Relaxed structures: Pnma LaScO3(100) on P-4m2 AlInP2(112) [zincblende (110)]

1 cell of LaScO3(100) on 1 of AlInP2(112), with [001] along [1-10]; the film is strained by −0.3% and −0.8% in the plane and +0.5% along its normal. The learned potential PET-MAD placed the film on the substrate, for up to three pairs of terminations. DFT then relaxed up to 6 Å on each side of the interface, with the rest of the substrate held and the rest of the film rigid, and the same atoms of each slab alone.

The strained slab of Pnma LaScO3(100) alone (14 La, 42 O and 14 Sc atoms), relaxed in r2SCAN+rVV10:
70
Lattice="5.6563 0 0 0 8.0216 0 0 0 33.6" pbc="T T F"
O 0.628 4.072 7.213
O 0.628 7.847 7.212
O 3.079 5.959 7.829
La 5.504 1.949 7.929
Sc 2.41 4.048 8.138
Sc 2.41 7.871 8.138
O 2.214 1.948 8.192
La 5.371 5.96 8.268
O 4.202 0.322 9.258
O 4.202 3.574 9.258
O 1.463 4.339 9.865
O 1.462 7.578 9.863
La 2.678 1.948 10.691
O 4.853 5.959 10.796
Sc 5.384 3.964 10.969
Sc 5.384 7.954 10.969
O 0.289 1.948 11.072
La 2.524 5.959 11.283
O 3.743 0.362 12.184
O 3.742 3.534 12.183
O 0.896 4.377 12.7
O 0.9 7.54 12.699
La 5.342 1.948 13.623
O 3.142 5.959 13.695
Sc 2.576 3.953 13.885
Sc 2.577 7.965 13.886
O 2.01 1.948 14.076
La 5.466 5.959 14.148
O 4.254 0.367 15.071
O 4.254 3.529 15.072
O 1.428 4.376 15.608
O 1.424 7.541 15.607
La 2.638 1.948 16.531
O 4.838 5.959 16.602
Sc 5.405 3.953 16.792
Sc 5.404 7.965 16.794
O 0.314 1.948 16.984
La 2.514 5.959 17.055
O 3.725 0.367 17.979
O 3.727 3.529 17.979
O 0.896 4.377 18.515
O 0.9 7.54 18.514
La 5.342 1.948 19.438
O 3.142 5.959 19.51
Sc 2.576 3.953 19.7
Sc 2.577 7.965 19.701
O 2.01 1.948 19.89
La 5.466 5.959 19.963
O 4.254 0.367 20.886
O 4.254 3.529 20.887
O 1.428 4.376 21.423
O 1.424 7.541 21.421
La 2.63 1.95 22.301
O 4.861 5.96 22.483
Sc 5.433 3.946 22.622
Sc 5.432 7.974 22.623
O 0.31 1.95 22.815
La 2.479 5.96 22.896
O 3.686 0.339 23.72
O 3.689 3.557 23.722
O 0.943 4.349 24.334
O 0.945 7.57 24.334
La 5.438 1.952 25.337
Sc 2.744 0.041 25.44
Sc 2.744 3.859 25.441
O 2.969 5.961 25.373
La 5.298 5.963 25.675
O 2.067 1.95 25.768
O 4.527 0.06 26.383
O 4.528 3.839 26.382
